Relaxed structures from a DFT study of interstitial F in amorphous In-Ga-Zn oxide (In:Ga:Zn = 4:2:3)

They can include metastable forms and reference structures, such as a clean host or a free molecule. Learned potentials proposed many of the starting structures, and made any amorphous part.

A periodic cell (FGa16In32O96Zn24, charge -1), relaxed in r2SCAN:
169
Lattice="12.8314 0 0 0 12.8314 0 0 0 12.8314" pbc="T T T"
Zn 0.687 1.484 0.015
Zn 7.265 9.379 0.138
O 4.816 2.665 0.156
O 0.706 12.295 0.179
O 12.379 4.507 0.333
O 5.433 10.204 0.276
O 2.161 9.351 0.4
O 9.63 12.506 0.39
In 6.808 1.594 0.454
Zn 4.032 8.926 0.57
O 8.713 2.663 0.782
O 6.304 5.582 0.765
Zn 8.387 6.103 0.756
O 5.448 0.096 0.901
O 1.978 6.499 1.005
In 3.613 1.081 1.112
O 1.921 2.329 1.076
In 1.709 4.382 1.072
O 7.86 7.865 1.161
O 11.817 7.164 1.421
Zn 5.264 4.069 1.464
In 10.449 1.658 1.585
Zn 11.35 9.138 1.635
In 1.601 10.954 1.589
O 7.67 10.523 1.744
F 7.59 0.37 2.166
O 9.143 5.071 2.19
Zn 6.398 7.048 2.236
O 4.674 7.868 2.203
In 5.726 11.259 2.197
O 3.485 11.649 2.188
In 11.35 5.099 2.262
Zn 3.494 6.375 2.346
In 9.242 11.705 2.328
O 6.556 2.914 2.429
O 3.595 4.47 2.408
O 11.182 12.7 2.414
O 0.328 9.473 2.582
Ga 8.339 3.364 2.74
In 0.809 7.393 2.659
O 11.289 3.113 2.851
Zn 8.163 8.912 2.862
O 0.601 5.215 2.976
O 10.017 9.69 2.967
O 3.943 1.479 3.229
O 9.144 1.755 3.536
O 1.106 11.951 3.456
Zn 5.894 1.443 3.64
O 6.09 9.692 3.734
O 7.675 7.181 3.791
Ga 12.281 12.647 3.824
O 2.617 7.319 3.917
Zn 3.49 3.218 3.973
O 10.824 6.303 3.959
Ga 9.024 5.972 4.099
O 5.554 12.357 4.116
In 4.372 8.584 4.182
In 3.343 12.378 4.174
O 1.626 2.794 4.367
O 8.693 4.174 4.444
O 8.654 11.792 4.397
Ga 0.716 4.348 4.576
In 0.627 10.086 4.631
O 0.175 7.912 4.84
O 2.965 10.158 4.798
In 10.556 2.724 4.892
Zn 9.979 10.166 4.933
O 11.648 11.285 4.979
Ga 8.393 0.691 5.1
O 12.292 1.162 5.089
O 5.345 7.081 5.238
O 6.961 1.998 5.263
In 6.761 10.948 5.311
O 11.99 4.072 5.526
Ga 1.185 1.595 5.68
O 2.188 0.092 5.836
O 4.155 3.661 5.75
Zn 5.039 5.329 5.859
In 11.301 7.026 5.851
Zn 7.705 3.668 6.018
O 1.563 5.174 6.035
O 9.142 6.647 6.043
In 1.807 7.202 5.953
O 8.225 9.447 5.99
O 9.823 1.123 6.198
In 7.172 7.514 6.156
Zn 11.228 12.637 6.433
O 11.026 9.014 6.535
Ga 3.363 9.986 6.634
O 5.189 10.412 6.576
O 7.352 12.639 6.598
O 6.823 5.206 6.721
O 1.011 10.261 6.698
Zn 6.071 1.513 6.919
O 3.379 8.148 6.878
O 9.485 3.583 6.976
O 1.249 2.489 7.321
O 4.496 0.595 7.413
In 2.861 4.028 7.42
In 12.492 4.009 7.543
Zn 9.4 5.445 7.542
Zn 1.66 12.034 7.536
Ga 12.556 9.325 7.624
Zn 9.413 9.426 7.598
O 11.403 5.867 7.685
O 0.583 7.707 7.714
O 10.062 11.472 7.793
O 4.351 5.5 7.865
O 12.552 12.678 7.901
Ga 8.394 12.192 8.064
O 6.142 7.832 8.2
O 3.154 10.874 8.23
Ga 4.355 7.307 8.273
In 5.234 11.581 8.352
O 6.573 2.628 8.519
In 9.567 2.461 8.661
In 6.295 4.728 8.746
O 7.233 10.967 8.738
O 11.711 2.49 8.767
O 1.277 4.814 8.793
Ga 3.768 1.271 8.97
O 8.364 5.145 9.134
O 2.081 0.477 9.179
O 8.44 0.805 9.204
Ga 0.304 1.29 9.158
O 9.001 8.504 9.22
O 11.838 9.848 9.228
Ga 11.481 11.682 9.182
In 0.061 6.496 9.265
O 3.577 3.049 9.374
O 3.286 7.65 9.724
In 6.931 9.147 9.792
Zn 3.235 9.581 9.843
O 5.169 0.455 9.927
Ga 6.834 1.431 10.063
O 5.062 10.334 10.202
Zn 1.919 3.741 10.303
In 8.924 6.602 10.438
O 12.549 12.71 10.437
O 11.773 5.244 10.51
O 1.603 10.233 10.539
O 5.449 5.111 10.635
O 10.258 11.586 10.634
O 9.837 2.797 10.715
O 0.732 2.329 10.811
In 10.214 9.484 10.842
In 1.724 12.177 11.024
O 7.114 7.462 11.141
O 0.671 7.383 11.176
In 11.748 3.311 11.313
O 7.013 2.785 11.369
Zn 4.476 3.643 11.381
O 8.177 10.029 11.43
O 10.436 7.568 11.455
O 7.048 0.179 11.594
In 2.637 6.749 11.627
Zn 8.578 11.939 11.639
O 2.66 4.639 11.842
In 5.193 11.876 11.766
Ga 8.622 3.488 11.87
Ga 5.869 6.369 11.915
Zn 0.661 9.3 11.912
O 9.068 5.225 12.066
O 3.325 12.826 12.084
In 11.939 6.421 12.282
O 4.419 7.371 12.322
In 11.503 12.177 12.355
O 11.704 9.944 12.614
O 11.625 1.613 12.694

A periodic cell (FGa16In32O96Zn24, charge -1), relaxed in HSE06:
169
Lattice="12.8314 0 0 0 12.8314 0 0 0 12.8314" pbc="T T T"
Zn 0.679 1.456 0.065
O 4.832 2.675 0.134
Zn 7.261 9.39 0.146
O 0.702 12.277 0.192
O 5.429 10.219 0.276
In 6.816 1.596 0.439
O 12.371 4.52 0.35
O 2.167 9.371 0.397
O 9.655 12.472 0.392
Zn 4.036 8.923 0.565
O 8.723 2.659 0.772
O 6.296 5.599 0.764
Zn 8.366 6.077 0.772
O 5.451 0.11 0.912
O 1.951 6.496 1.007
In 3.635 1.116 1.101
O 1.937 2.349 1.053
In 1.705 4.392 1.063
O 7.864 7.862 1.149
O 11.81 7.153 1.418
Zn 5.273 4.071 1.452
In 10.434 1.647 1.588
Zn 11.374 9.136 1.631
In 1.616 10.946 1.599
O 7.66 10.516 1.768
F 7.625 0.374 2.12
O 9.146 5.061 2.199
Zn 6.398 7.07 2.234
O 4.667 7.866 2.21
In 5.717 11.259 2.199
O 3.489 11.63 2.208
In 11.341 5.099 2.273
Zn 3.469 6.387 2.335
In 9.236 11.696 2.324
O 6.567 2.917 2.419
O 3.596 4.481 2.381
O 11.155 12.71 2.443
O 0.348 9.451 2.591
Ga 8.345 3.362 2.747
In 0.796 7.378 2.674
O 11.271 3.112 2.835
Zn 8.21 8.892 2.836
O 0.584 5.219 2.982
O 10.031 9.701 2.956
O 3.941 1.482 3.216
O 9.137 1.761 3.531
O 1.094 11.923 3.452
Zn 5.89 1.455 3.638
O 6.043 9.716 3.743
O 7.689 7.184 3.781
Ga 12.277 12.626 3.826
Zn 3.476 3.231 3.948
O 2.605 7.324 3.923
O 10.818 6.29 3.978
Ga 9.019 5.965 4.118
O 5.556 12.368 4.108
In 4.364 8.577 4.177
In 3.358 12.374 4.166
O 1.616 2.806 4.337
O 8.638 11.793 4.386
O 8.701 4.169 4.452
Ga 0.71 4.354 4.58
In 0.631 10.077 4.633
O 2.97 10.148 4.811
In 10.576 2.699 4.861
O 0.166 7.91 4.855
Zn 9.971 10.18 4.928
O 11.649 11.274 4.984
Ga 8.396 0.69 5.096
O 12.317 1.144 5.08
O 5.361 7.106 5.249
O 6.962 1.989 5.268
In 6.753 10.952 5.302
O 11.992 4.035 5.524
Ga 1.207 1.604 5.652
O 4.128 3.701 5.724
O 2.207 0.099 5.812
Zn 5.054 5.344 5.871
In 11.29 7.022 5.859
Zn 7.722 3.657 6.029
O 1.551 5.194 6.024
In 1.794 7.214 5.96
O 8.215 9.452 5.99
O 9.128 6.645 6.053
O 9.845 1.126 6.156
In 7.174 7.528 6.168
Zn 11.245 12.641 6.437
O 11.017 8.995 6.542
Ga 3.396 9.978 6.629
O 5.204 10.435 6.59
O 7.37 12.637 6.594
O 6.823 5.193 6.73
O 0.988 10.258 6.691
Zn 6.084 1.493 6.931
O 3.369 8.144 6.885
O 9.463 3.565 7.027
O 1.288 2.515 7.271
O 4.501 0.589 7.438
In 2.862 4.045 7.399
In 12.511 3.99 7.527
Zn 1.661 12.033 7.517
Zn 9.402 5.433 7.555
Ga 12.549 9.316 7.618
Zn 9.412 9.433 7.598
O 11.415 5.842 7.67
O 0.573 7.702 7.729
O 10.056 11.483 7.799
O 4.355 5.499 7.874
O 12.554 12.663 7.92
Ga 8.39 12.198 8.07
O 6.136 7.862 8.194
O 3.153 10.869 8.212
Ga 4.362 7.306 8.271
In 5.221 11.586 8.367
O 6.531 2.624 8.534
In 9.616 2.442 8.685
O 11.736 2.457 8.718
In 6.301 4.718 8.748
O 1.273 4.814 8.768
O 7.218 10.999 8.759
Ga 3.763 1.277 8.978
O 8.339 5.206 9.14
O 2.075 0.481 9.192
O 8.439 0.825 9.193
Ga 0.29 1.261 9.196
O 8.979 8.528 9.228
O 11.828 9.839 9.219
Ga 11.482 11.665 9.184
In 0.053 6.477 9.258
O 3.557 3.05 9.376
O 3.312 7.655 9.731
In 6.925 9.171 9.79
Zn 3.231 9.585 9.832
O 5.157 0.466 9.946
Ga 6.829 1.429 10.063
O 5.058 10.355 10.207
Zn 1.889 3.737 10.282
O 11.841 5.223 10.537
In 8.877 6.636 10.458
O 1.615 10.253 10.546
O 12.553 12.688 10.454
O 5.469 5.102 10.639
O 10.266 11.574 10.635
O 9.881 2.832 10.716
O 0.71 2.326 10.817
In 10.21 9.479 10.838
In 1.731 12.181 11.039
O 7.076 7.492 11.142
O 0.678 7.379 11.169
O 7.049 2.764 11.369
In 11.769 3.318 11.377
Zn 4.442 3.651 11.354
O 10.462 7.553 11.394
O 8.186 10.022 11.437
O 7.044 0.168 11.595
In 2.629 6.742 11.609
Zn 8.581 11.93 11.649
O 2.635 4.647 11.822
In 5.189 11.887 11.776
Ga 8.641 3.49 11.866
Ga 5.854 6.372 11.912
Zn 0.675 9.3 11.905
O 9.038 5.236 12.056
O 3.321 12.824 12.106
In 11.949 6.431 12.279
O 4.392 7.344 12.338
In 11.51 12.154 12.352
O 11.706 9.934 12.604
O 11.625 1.604 12.718
